Relaxed structures: amorphous Si48Al27Ca25 oxide

A learned potential made each cell by melting and quenching, and DFT then relaxed it at 0 K.

A cell of the glass, with its volume free (Al10Ca9O60Si18), relaxed in r2SCAN+rVV10:
97
Lattice="11.0672 0 0 0 11.0672 0 0 0 11.0672" pbc="T T T"
Al 6.591 3.833 0.128
O 8.132 9.248 0.08
O 10.749 9.743 0.145
Ca 5.963 9.876 0.081
Si 9.519 3.256 0.268
O 1.36 0.659 0.357
O 6.657 5.569 0.437
O 4.1 5.68 0.586
O 9.295 4.723 0.942
Al 2.422 5.549 1.115
O 5.462 7.976 1.143
Ca 2.451 2.37 1.201
Si 0.641 10.583 1.213
O 5.871 2.815 1.322
Si 5.445 6.374 1.264
O 9.624 2.159 1.4
O 1.586 6.997 1.371
O 1.819 9.561 1.759
O 5.57 11.035 1.953
Si 5.454 1.533 2.295
O 9.1 7.003 2.303
O 10.899 0.024 2.499
Si 1.6 8.131 2.481
O 2.501 4.574 2.642
Al 9.484 5.275 2.59
Al 10.493 1.665 2.821
O 3.979 1.965 2.764
O 5.554 6.003 2.829
O 0.938 2.579 2.855
Ca 4.866 9.1 3.081
O 11.052 5.027 3.317
O 0.22 8.13 3.321
O 6.493 1.947 3.519
Si 1.211 4.009 3.535
Ca 4.731 4.021 3.477
Si 9.717 7.932 3.505
O 2.758 7.891 3.622
O 8.357 4.571 3.743
O 9.001 9.335 3.791
O 9.806 2.319 4.281
O 6.551 8.943 4.524
Ca 6.941 6.455 4.571
O 9.402 6.996 4.796
Si 8.991 3.568 4.889
O 7.983 0.254 5.027
Si 7.013 1.556 4.969
Si 7.906 9.673 4.958
O 1.607 3.812 5.137
Al 2.271 7.517 5.297
O 5.389 4.926 5.4
O 7.734 2.837 5.641
O 5.722 1.148 5.857
O 1.103 6.161 5.913
O 1.404 8.895 5.854
O 9.818 4.457 5.958
Al 10.317 6.115 5.969
O 3.761 6.962 6.01
Si 1.632 4.678 6.535
Si 4.452 5.581 6.483
O 8.53 9.383 6.476
O 6.941 7.295 6.737
O 3.204 4.636 7.008
Ca 9.581 0.193 7.248
Si 1.542 9.469 7.341
Si 5.939 0.833 7.417
O 9.887 7.006 7.399
O 3.127 9.923 7.518
Al 8.423 8.005 7.618
O 5.737 10.322 7.733
O 0.661 10.778 7.709
O 7.439 1.268 7.929
O 0.915 4.454 7.963
O 5.234 5.732 7.956
Si 6.116 7.107 8.123
O 4.752 1.649 8.163
O 1.299 8.272 8.425
Si 4.422 9.635 8.45
O 4.922 8.102 8.604
Al 10.851 7.565 8.795
O 9.595 8.871 9.013
O 7.417 7.309 9.074
Ca 2.204 0.442 9.422
Ca 3.69 4.703 9.47
O 9.093 0.287 9.734
Al 7.764 1.416 9.666
Si 4.97 2.025 9.743
Al 0.419 4.715 9.69
O 5.596 3.542 9.778
O 10.67 6.258 9.9
O 4.082 10.267 9.871
O 10.603 3.294 10.163
O 6.162 1.029 10.283
O 3.48 2.182 10.286
Si 9.366 9.86 10.363
O 8.064 2.969 10.532
O 1.829 4.656 10.785
Ca 8.566 6.898 11.064

A cell of the glass, with its volume free (Al10Ca10O61Si18), relaxed in r2SCAN+rVV10:
99
Lattice="11.1194 0 0 0 11.1194 0 0 0 11.1194" pbc="T T T"
Al 4.141 4.867 0.099
O 8.857 7.733 0.109
O 4.874 10.551 0.132
O 0.744 3.536 0.284
O 2.238 11.101 0.341
Si 11.09 4.925 0.354
O 0.349 8.806 0.587
O 10.834 0.793 0.711
O 6.258 1.935 0.665
O 3.528 3.367 0.758
O 0.869 6.115 1.014
Ca 4.206 1.277 1.318
O 9.775 4.745 1.34
O 6.588 9.088 1.292
Si 1.129 0.437 1.444
O 4.025 5.957 1.442
Si 5.042 9.641 1.447
Al 1.98 3.329 1.49
O 3.891 8.447 1.456
Al 8.107 8.292 1.588
Si 7.017 1.831 2.055
O 8.337 2.772 2.131
Si 11.008 8.978 2.121
O 7.631 0.34 2.169
O 1.839 1.683 2.178
O 9.42 9.321 2.274
O 7.635 6.861 2.43
Si 3.967 7.153 2.487
O 0.725 10.385 2.532
Si 9.408 3.828 2.636
O 4.807 10.565 2.747
O 1.654 4.441 2.839
Al 1.214 6.235 2.835
Ca 9.682 0.555 2.981
O 0.258 7.759 3.098
O 6.077 4.859 3.347
O 6.043 2.065 3.362
O 10.575 2.954 3.365
O 2.656 7.052 3.413
Si 6.55 6.38 3.497
O 5.263 7.368 3.466
O 8.835 4.825 3.737
Al 0.797 3.74 4.203
Ca 6.44 10.905 4.238
Al 5.791 3.486 4.369
O 0.409 5.386 4.784
O 8.521 0.435 4.874
O 7.291 6.395 5.035
O 4.267 3.414 5.122
Si 8.066 4.932 5.145
O 11.048 10.722 5.124
Ca 1.018 8.757 5.151
O 1.674 2.863 5.396
O 7.162 3.663 5.543
Si 9.725 0.156 5.895
O 10.352 7.492 5.86
Si 3.046 3.402 6.142
Si 10.666 5.943 6.056
O 9.28 5.011 6.226
O 6.571 9.636 6.179
Ca 8.258 8.034 6.634
Ca 1.287 0.819 6.669
O 10.216 1.491 6.685
O 2.328 9.803 6.752
O 2.794 4.702 7.006
O 9.296 10.151 7.036
O 3.247 2.083 7.144
O 5.428 0.649 7.377
Si 5.949 10.205 7.531
Ca 8.777 2.957 7.573
O 0.157 5.664 7.551
O 2.93 7.403 7.902
Si 3.116 8.988 7.893
O 5.233 5.423 8.041
O 4.701 9.321 8.025
Si 4.415 1.639 8.184
Al 3.509 5.766 8.194
O 8.994 6.89 8.509
Al 8.767 10.72 8.571
O 7.089 10.263 8.733
O 5.237 2.867 8.78
O 7.55 4.24 8.827
Si 10.486 6.374 8.792
Si 5.958 4.345 8.99
O 0.953 0.55 9.232
O 9.107 1.221 9.245
O 3.584 0.865 9.342
O 0.217 7.588 9.44
O 2.532 9.514 9.389
Si 2.35 11.067 9.836
O 3.151 5.576 9.924
O 9.762 10.068 9.89
O 10.379 5.256 10.032
Al 10.528 0.601 10.112
Al 10.237 8.492 10.489
O 5.78 4.826 10.56
Ca 8.015 5.699 10.562
Ca 2.24 7.525 10.724
Ca 6.982 11.054 10.985

A cell of the glass, with its volume free (Al10Ca9O60Si18), relaxed in r2SCAN+rVV10:
97
Lattice="11.0846 0 0 0 11.0846 0 0 0 11.0846" pbc="T T T"
O 0.533 4.405 0.011
O 9.427 2.788 0.37
Ca 1.703 6.847 0.512
O 5.853 7.776 0.522
Al 3.952 2.09 0.553
O 2.675 3.286 0.571
Ca 8.42 7.267 0.63
O 9.352 5.344 0.707
O 10.642 8.434 0.751
Al 3.42 10.132 0.879
O 7.198 1.027 0.967
O 2.017 9.111 0.987
O 0.137 0.034 1.243
O 3.154 0.708 1.188
Si 0.53 9.609 1.479
O 5.175 2.559 1.748
Ca 1.134 1.801 2
O 3.853 6.657 1.963
Si 4.958 7.871 1.967
O 4.475 9.399 2.105
Si 6.417 1.602 2.218
Ca 8.97 4.095 2.518
O 7.175 5.556 2.6
O 8.436 7.856 2.781
O 0.072 3.618 2.931
O 1.261 6.035 3.002
O 7.354 2.661 3.13
Ca 5.437 4.34 3.141
O 0.658 9.337 3.091
O 5.877 7.692 3.292
Si 7.326 6.923 3.448
O 6.015 0.679 3.516
Al 2.903 6.468 3.493
Si 0.373 4.914 3.827
O 3.506 4.905 4.146
Ca 9.783 9.012 4.111
O 3.171 8.023 4.166
O 9.991 5.472 4.326
Al 1.85 9.119 4.376
Ca 5.103 9.711 4.441
O 2.616 2.303 4.492
Al 6.814 1.844 4.635
O 2.684 10.658 4.8
O 7.489 6.623 5.031
Si 2.679 3.855 5.105
O 9.859 10.954 5.069
O 5.744 3.12 5.191
O 1.205 4.493 5.199
O 7.395 9.937 5.241
O 0.782 8.112 5.325
Si 2.749 0.996 5.574
Al 9.035 6.093 5.658
O 7.864 1.442 5.942
Si 8.495 10.979 5.852
O 4.312 1.186 6.17
O 9.513 7.765 6.187
O 5.18 8.392 6.28
Si 4.831 2.719 6.478
O 3.52 3.694 6.504
O 1.725 1.235 6.745
Si 0.015 7.83 6.69
Ca 7.344 8.425 6.905
O 8.779 5.207 7.117
O 8.567 10.419 7.427
O 0.171 6.433 7.477
Si 4.366 7.963 7.549
O 0.361 9.131 7.605
O 3.928 6.385 7.713
O 5.776 2.878 7.785
Ca 8.522 2.934 7.85
O 3.043 8.833 7.864
O 10.421 1.092 8.174
Al 1.088 1.137 8.356
Al 9.857 5.846 8.392
Si 1.667 9.268 8.618
Si 9.324 0.032 8.719
O 5.562 8.132 8.791
O 1.711 10.774 9.116
Si 3.806 5.716 9.183
O 9.809 4.318 9.276
O 8.217 1.029 9.353
O 1.455 2.5 9.377
Si 5.629 3.226 9.399
O 5.057 4.754 9.483
O 2.427 4.981 9.55
O 9.466 7.175 9.506
O 1.174 8.172 9.729
O 9.743 9.977 9.737
O 7.119 3.245 10
Al 10.529 8.485 10.024
O 4.662 2.159 10.069
Si 1.8 3.69 10.345
O 3.801 6.976 10.255
Si 4.911 8.208 10.291
O 4.255 9.623 10.52
Al 8.017 1.926 10.809
Si 10.001 4.211 10.879

A cell of the glass, with its volume free (Al10Ca10O61Si18), relaxed in r2SCAN+rVV10:
99
Lattice="10.8774 0 0 0 10.8774 0 0 0 10.8774" pbc="T T T"
O 6.91 8.788 0.016
Al 6.028 10.296 0.15
O 8.802 6.626 0.347
O 2.022 3.184 0.398
O 4.249 10.126 0.404
O 6.911 0.842 0.687
O 9.9 9.016 0.732
O 0.157 0.532 0.824
Al 0.546 2.241 0.887
O 6.541 4.026 0.961
O 2.348 5.983 1.03
Ca 0.314 6.915 0.958
Al 8.282 8.249 0.956
O 4.37 2.343 1.144
Si 3.569 6.983 1.151
Al 6.132 2.296 1.252
O 4.927 6.118 1.403
Ca 8.839 4.533 1.551
Si 3.948 9.791 1.954
Si 6.035 5.13 2.071
O 3.375 8.253 2.166
O 5.522 9.794 2.39
Ca 8.487 0.563 2.514
O 10.684 5.381 2.502
O 0.981 2.475 2.587
O 9.336 2.64 2.569
O 7.271 5.927 2.649
O 7.92 8.9 2.596
Ca 2.932 3.629 2.731
O 3.067 10.869 2.771
O 6.735 2.158 2.886
O 5.348 4.257 3.359
Si 6.601 9.236 3.49
Si 10.565 2.444 3.569
Si 0.284 5.236 4.013
Si 6.453 3.162 4.107
O 1.936 5.361 4.109
Si 2.991 0.576 4.329
O 10.288 1.011 4.262
O 6.993 10.68 4.259
O 2.94 2.173 4.491
O 5.917 8.225 4.491
O 10.849 3.701 4.648
O 7.606 3.981 4.825
Ca 6.809 6.193 4.935
O 10.392 6.35 4.896
O 10.313 9.061 4.885
O 4.415 10.818 4.945
O 1.824 10.727 5.135
O 5.87 2.142 5.249
Si 5.905 0.52 5.282
Al 0.106 10.622 5.289
Al 2.722 6.125 5.485
O 4.451 5.967 5.692
Si 9.984 7.72 5.685
O 8.358 7.587 6.002
O 2.412 7.76 6.02
Ca 4.431 8.795 6.281
Ca 1.772 3.061 6.498
O 6.253 0.012 6.736
O 10.546 0.273 6.885
O 1.82 5.415 6.866
O 4.133 3.778 7.045
Ca 7.875 3.511 7.117
O 6.473 5.19 7.107
Si 4.883 5.288 7.131
O 10.639 7.628 7.153
Al 1.385 7.108 7.3
O 6.193 8.17 7.508
Si 7.787 8.157 7.458
O 8.504 9.575 7.726
O 3.78 1.283 7.774
Si 4.566 2.638 8.117
Si 9.531 10.801 8.059
Al 6.749 0.741 8.228
O 6.161 2.428 8.21
O 8.461 1.142 8.307
O 0.723 3.39 8.511
O 4.302 5.982 8.451
O 3.245 9.431 8.621
O 8.19 7.142 8.657
O 8.999 4.439 8.9
O 1.765 7.3 8.981
Al 3.857 0.096 9.132
Ca 2.39 5.086 9.434
O 10.388 10.384 9.37
O 5.644 10.849 9.354
Si 10.478 3.953 9.484
Ca 5.903 7.162 9.5
O 4.012 3.243 9.566
Al 9.192 6.119 9.563
Si 2.555 8.479 9.717
O 0.001 5.544 9.94
O 2.804 0.981 10.197
O 3.758 7.686 10.546
Si 3.315 2.358 10.784
O 1.453 9.152 10.754
O 10.212 3.15 10.868
Si 0.034 10.054 10.853

A cell of the glass, with its volume free (Al10Ca9O60Si18), relaxed in r2SCAN+rVV10:
97
Lattice="10.9545 0 0 0 10.9545 0 0 0 10.9545" pbc="T T T"
O 4.078 2.961 0.067
O 6.608 2.766 0.396
O 9.561 9.935 0.4
Ca 10.115 3.703 0.549
O 1.957 6.053 0.477
Si 9.555 8.265 0.469
O 8.065 4.86 0.717
Si 3.185 7.001 0.859
O 6.401 9.445 0.981
Ca 1.069 9.766 0.991
O 5.021 0.758 1.074
O 1.631 2.735 1.103
O 2.834 8.494 1.363
Si 7.048 3.911 1.456
Si 5.858 10.598 1.913
O 9.554 7.94 2.027
O 5.84 4.704 2.175
O 3.931 6.43 2.242
O 10.201 4.905 2.355
O 7.18 0.443 2.586
Si 2.227 2.739 2.641
O 7.736 3.041 2.678
O 3.346 3.902 2.807
O 0.221 10.61 2.941
Si 4.479 5.073 2.951
Ca 8.93 9.884 2.97
O 2.833 1.359 3.14
O 4.843 10.251 3.136
Ca 8.575 6.426 3.225
Si 7.06 1.82 3.516
O 1.005 3.213 3.613
Si 0.079 4.591 3.64
O 7.322 8.409 3.646
Ca 3.693 8.303 3.679
Al 4.257 0.768 3.938
O 5.506 1.974 3.868
O 1.177 5.731 4.018
O 1.41 8.8 4.442
O 4.583 5.373 4.515
Si 0.501 10.191 4.468
O 9.921 4.328 4.835
O 7.957 1.611 4.852
Al 0.846 7.2 4.975
O 10.085 7.048 5.09
O 9.984 9.938 5.147
Ca 2.642 4.441 5.225
Si 6.793 8.338 5.152
O 1.248 0.355 5.42
O 5.194 8.327 5.421
O 3.888 0.232 5.592
O 7.404 6.899 5.739
O 2.125 6.852 6.122
O 7.344 9.584 6.109
O 6.879 3.742 6.156
Si 2.527 0.781 6.308
Si 7.663 2.404 6.256
Si 10.039 4.248 6.445
Ca 5.691 5.535 6.536
Al 9.032 6.922 6.464
O 2.66 2.372 6.593
Al 9.065 9.693 6.653
O 9.304 2.763 6.821
O 0.619 4.151 6.841
O 9.188 5.35 7.237
Ca 5.154 9.759 7.155
O 7.266 1.323 7.368
O 3.102 4.853 7.427
O 9.243 8.218 7.55
Si 2.604 6.426 7.605
Al 1.909 3.483 7.829
O 2.464 10.923 7.769
O 9.699 10.881 7.788
O 3.996 7.264 7.936
Al 9.949 1.627 8.012
O 0.713 1.833 8.273
O 1.516 6.674 8.707
O 6.139 6.017 8.799
Si 1.518 0.56 8.971
Al 7.34 1.056 9.07
Si 5.055 7.121 9.208
O 5.72 8.626 9.2
O 5.68 1.286 9.52
Ca 8.326 5.8 9.524
O 7.764 10.366 9.507
O 9.056 1.598 9.568
O 1.971 3.652 9.565
O 0.453 10.602 9.737
Al 9.578 10.614 9.681
O 10.398 5.174 10.044
O 2.485 1.13 10.149
Al 0.72 6.326 10.206
Al 6.973 9.049 10.349
O 4.316 6.914 10.627
O 8.214 7.811 10.593
Si 2.534 2.69 10.673
O 10.949 7.869 10.731
Si 5.304 1.912 10.942

A cell of the glass, with its volume free (Al10Ca9O60Si18), relaxed in r2SCAN+rVV10:
97
Lattice="10.9064 0 0 0 10.9064 0 0 0 10.9064" pbc="T T T"
O 8.618 4.48 0.056
O 9.915 6.65 0.242
O 5.489 8.96 0.241
O 7.166 6.666 0.371
O 10.289 0.171 0.509
O 3.675 5.411 0.581
Si 0.276 7.529 0.615
Si 8.569 5.891 0.797
O 8.394 9.161 0.893
Ca 9.405 2.476 1.241
O 2.895 9.109 1.29
O 1.459 6.708 1.403
Si 9.676 9.944 1.429
O 3.317 2.214 1.492
Si 1.803 2.776 1.478
Si 4.584 9.337 1.515
O 4.697 0.015 1.797
Si 2.635 5.638 1.8
O 10.881 8.711 1.772
O 1.816 4.274 2.153
O 8.535 6.148 2.416
O 0.805 1.997 2.472
Ca 5.894 6.161 2.518
Si 4.063 1.265 2.571
Al 1.569 9.009 2.743
O 6.609 4.123 2.757
O 5.071 8.436 2.765
O 9.376 10.589 2.864
O 7.816 1.687 2.974
O 9.695 3.886 3.105
O 3.538 5.975 3.088
O 5.227 1.986 3.403
Si 6.675 2.761 3.534
Si 9.198 5.295 3.654
O 0.889 10.239 3.723
Si 8.202 0.274 3.773
O 3.03 0.902 3.753
Al 1.255 0.962 3.839
O 6.948 10.226 3.822
O 2.095 8.089 4.059
Ca 0.727 3.819 4.325
O 10.493 6.065 4.287
Al 5.881 8.97 4.258
Al 2.895 6.702 4.588
O 6.544 7.352 4.69
O 8.127 5.293 4.878
O 6.833 2.687 5.143
O 8.847 0.524 5.23
O 0.693 1.783 5.253
O 1.795 5.591 5.381
O 4.811 9.662 5.432
Ca 4.507 1.218 5.633
Si 7.145 6.258 5.72
Si 0.258 6.101 5.853
O 4.017 6.907 5.869
Ca 1.015 9.429 5.989
O 3.005 2.986 6.076
O 6.151 5.161 6.429
O 0.207 7.517 6.521
Al 6.741 3.512 6.629
O 10.609 4.777 6.595
Al 4.434 8.416 6.608
Al 1.675 2.068 6.667
Si 8.867 0 6.764
O 7.986 9.534 6.808
Ca 3.775 4.874 6.945
O 7.919 6.911 7.021
O 2.33 0.47 7.051
O 10.336 10.706 7.349
O 5.384 2.686 7.378
O 3.105 9.059 7.53
O 7.969 1.074 7.615
O 5.791 8.189 7.64
Si 7.374 8.346 7.687
O 7.862 3.624 8.036
Si 3.177 10.541 8.149
O 4.663 0.346 8.231
O 1.058 2.571 8.262
Ca 10.234 4.117 8.624
Si 5.058 1.873 8.749
Si 7.922 2.139 8.834
O 4.836 5.399 9.046
Ca 6.942 5.687 9.042
O 2.315 4.935 9.235
O 7.766 8.256 9.24
Ca 0.133 0.555 9.375
Al 2.21 3.185 9.449
O 3.773 2.468 9.478
O 6.475 1.9 9.593
O 2.481 10.436 9.617
O 9.267 2.132 9.687
Si 3.549 5.846 9.876
O 3.312 7.42 9.88
O 0.801 8.367 10.286
Al 2.473 8.829 10.362
O 1.227 2.836 10.886
Al 7.146 8.436 10.861
